Relaxed structures from a DFT study of the aqueous equilibrium [Ru(H2O)6]³⁺ + C6H6NO6³⁻ ⇌ [Ru(C6H6NO6)(H2O)2] + 4 H2O; ligand, in any protonation state: nitrilotriacetate

They can include metastable forms and fragments. Learned potentials proposed many of the starting structures.

A dissolved species (6 C, 10 H, 1 N, 8 O and 1 Ru atoms, doublet), relaxed in B3LYP-D4 in a continuum of water:
26
pbc="F F F"
Ru 0.516 -0.859 0.51
N -0.507 0.637 -0.443
C -0.243 1.866 0.362
C -0.06 1.538 1.851
O 0.36 0.335 2.139
O -0.244 2.405 2.702
C 0.052 0.653 -1.825
C 0.391 -0.77 -2.294
O 0.691 -1.633 -1.36
O 0.43 -1.037 -3.492
C -1.969 0.285 -0.454
C -2.29 -0.985 0.315
O -1.271 -1.645 0.799
O -3.449 -1.363 0.449
H -1.036 2.613 0.226
H 0.707 2.306 0.025
H -0.631 1.142 -2.532
H 0.999 1.212 -1.811
H -2.305 0.138 -1.489
H -2.559 1.11 -0.033
O 2.469 -0.095 0.221
O 1.554 -2.458 1.529
H 2.584 0.863 0.107
H 3.105 -0.37 0.904
H 1.3 -2.554 2.462
H 1.408 -3.334 1.133

A dissolved species (6 C, 12 H, 1 N, 9 O and 1 Ru atoms, doublet), relaxed in B3LYP-D4 in a continuum of water:
29
pbc="F F F"
Ru 0.145 -0.211 1.152
N -0.335 0.558 -0.749
C 0.878 1.34 -1.124
C 1.451 2.048 0.1
O 1.163 1.501 1.256
O 2.165 3.038 -0.008
C -1.488 1.502 -0.514
C -2.244 1.224 0.771
O -1.585 0.567 1.691
O -3.377 1.656 0.95
C -0.741 -0.382 -1.843
C 0.276 -1.48 -2.204
O 0.524 -2.366 -1.314
O 0.773 -1.465 -3.343
H 1.651 0.649 -1.491
H 0.653 2.062 -1.922
H -1.105 2.53 -0.421
H -2.174 1.492 -1.369
H -1.673 -0.867 -1.52
H -0.947 0.219 -2.739
O -0.769 -2.061 0.884
O 0.625 -0.804 3.16
O 1.948 -1.144 0.587
H -0.16 -0.899 3.726
H -0.558 -2.726 1.561
H 2.336 -1.7 1.285
H 1.753 -1.738 -0.18
H -0.377 -2.381 0.001
H 1.193 -0.161 3.616

A dissolved species (6 C, 12 H, 1 N, 9 O and 1 Ru atoms, doublet), relaxed in B3LYP-D4 in a continuum of water:
29
pbc="F F F"
Ru 0.913 0.557 -0.609
N -0.865 -0.241 0.177
C -1.854 0.862 -0.028
C -1.628 1.558 -1.367
O -0.416 1.495 -1.834
O -2.542 2.168 -1.921
C -1.232 -1.415 -0.691
C -0.082 -1.911 -1.553
O 0.917 -1.089 -1.717
O -0.141 -3.006 -2.105
C -0.88 -0.604 1.629
C -0.249 -1.953 1.997
O 0.986 -2.191 1.664
O -0.918 -2.772 2.623
H -2.882 0.481 0.048
H -1.704 1.612 0.763
H -1.637 -2.24 -0.092
H -2.028 -1.117 -1.389
H -1.925 -0.647 1.964
H -0.365 0.195 2.181
O 2.637 1.324 -1.64
O 0.931 2.323 0.55
O 2.135 -0.278 0.722
H 2.478 2.173 -2.086
H 3.404 1.477 -1.062
H 0.536 2.26 1.437
H 1.812 2.716 0.673
H 1.545 -1.346 1.239
H 3.052 -0.39 0.428

A dissolved species (6 C, 10 H, 1 N, 8 O and 1 Ru atoms, doublet), relaxed in B3LYP-D4 in a continuum of water:
26
pbc="F F F"
Ru 0.137 1.102 0.191
N -0.247 -0.849 -0.298
C -0.958 -1.403 0.89
C -1.868 -0.342 1.526
O -1.511 0.904 1.361
O -2.838 -0.678 2.201
C 1.09 -1.453 -0.575
C 2.064 -0.424 -1.165
O 1.843 0.829 -0.867
O 3.031 -0.795 -1.825
C -1.127 -0.872 -1.518
C -1.389 0.506 -2.1
O -0.911 1.52 -1.428
O -2.032 0.639 -3.135
H -0.21 -1.67 1.651
H -1.532 -2.304 0.634
H 1.007 -2.328 -1.233
H 1.53 -1.78 0.379
H -0.676 -1.503 -2.295
H -2.1 -1.313 -1.262
O 1.252 0.734 1.952
O 0.475 3.201 0.587
H -0.047 3.548 1.33
H 1.901 1.426 2.164
H 1.398 3.42 0.799
H 1.718 -0.115 2.038

A dissolved species with 12 outer waters (6 C, 34 H, 1 N, 20 O and 1 Ru atoms, doublet), relaxed in B3LYP-D4 in a continuum of water:
62
pbc="F F F"
Ru 0.075 0.947 1.025
N -0.609 2.707 0.203
C 0.001 3.791 1.027
C 0.179 3.358 2.487
O 0.308 2.074 2.696
O 0.262 4.194 3.381
C -0.151 2.676 -1.216
C -0.152 1.249 -1.767
O -0.024 0.29 -0.894
O -0.193 1.043 -2.98
C -2.112 2.721 0.293
C -2.684 1.487 0.962
O -1.845 0.602 1.386
O -3.906 1.343 1.093
H -0.585 4.718 0.969
H 1.011 3.994 0.643
H -0.754 3.337 -1.852
H 0.893 3.016 -1.254
H -2.547 2.799 -0.712
H -2.445 3.601 0.859
O 2.11 1.344 0.653
O 0.584 -0.945 1.908
H 2.501 0.785 -0.085
H 2.685 1.154 1.449
H -0.231 -1.512 1.951
H 1.26 -1.474 1.398
O 2.357 -2.354 0.483
H 1.876 -2.764 -0.287
H 2.834 -3.073 0.923
O 1.468 0.135 4.333
H 1.155 -0.453 3.612
H 1.037 0.979 4.094
O 1.76 -0.978 -3.28
H 1.003 -0.359 -3.346
H 1.843 -1.438 -4.151
O 1.99 -2.592 -5.486
H 1.646 -3.4 -5.029
H 1.365 -2.425 -6.208
O -1.685 -2.431 1.856
H -1.701 -3.311 2.26
H -2.563 -2.016 2.059
O -1.423 -2.155 -0.913
H -1.027 -1.261 -0.961
H -1.536 -2.317 0.05
O -5.647 3.299 0.109
H -6.433 3.268 0.674
H -5.05 2.609 0.476
O 1.008 -3.123 -1.726
H 1.275 -2.333 -2.262
H 0.085 -2.907 -1.438
O 1.043 -4.702 -3.983
H 1.016 -4.241 -3.108
H 1.679 -5.425 -3.872
O 3.631 0.873 2.796
H 2.958 0.554 3.448
H 4.231 0.123 2.662
O 3.302 -0.257 -1.084
H 3.148 -1.052 -0.527
H 2.822 -0.459 -1.92
O -4.119 -1.239 2.319
H -4.119 -0.357 1.886
H -4.86 -1.718 1.919
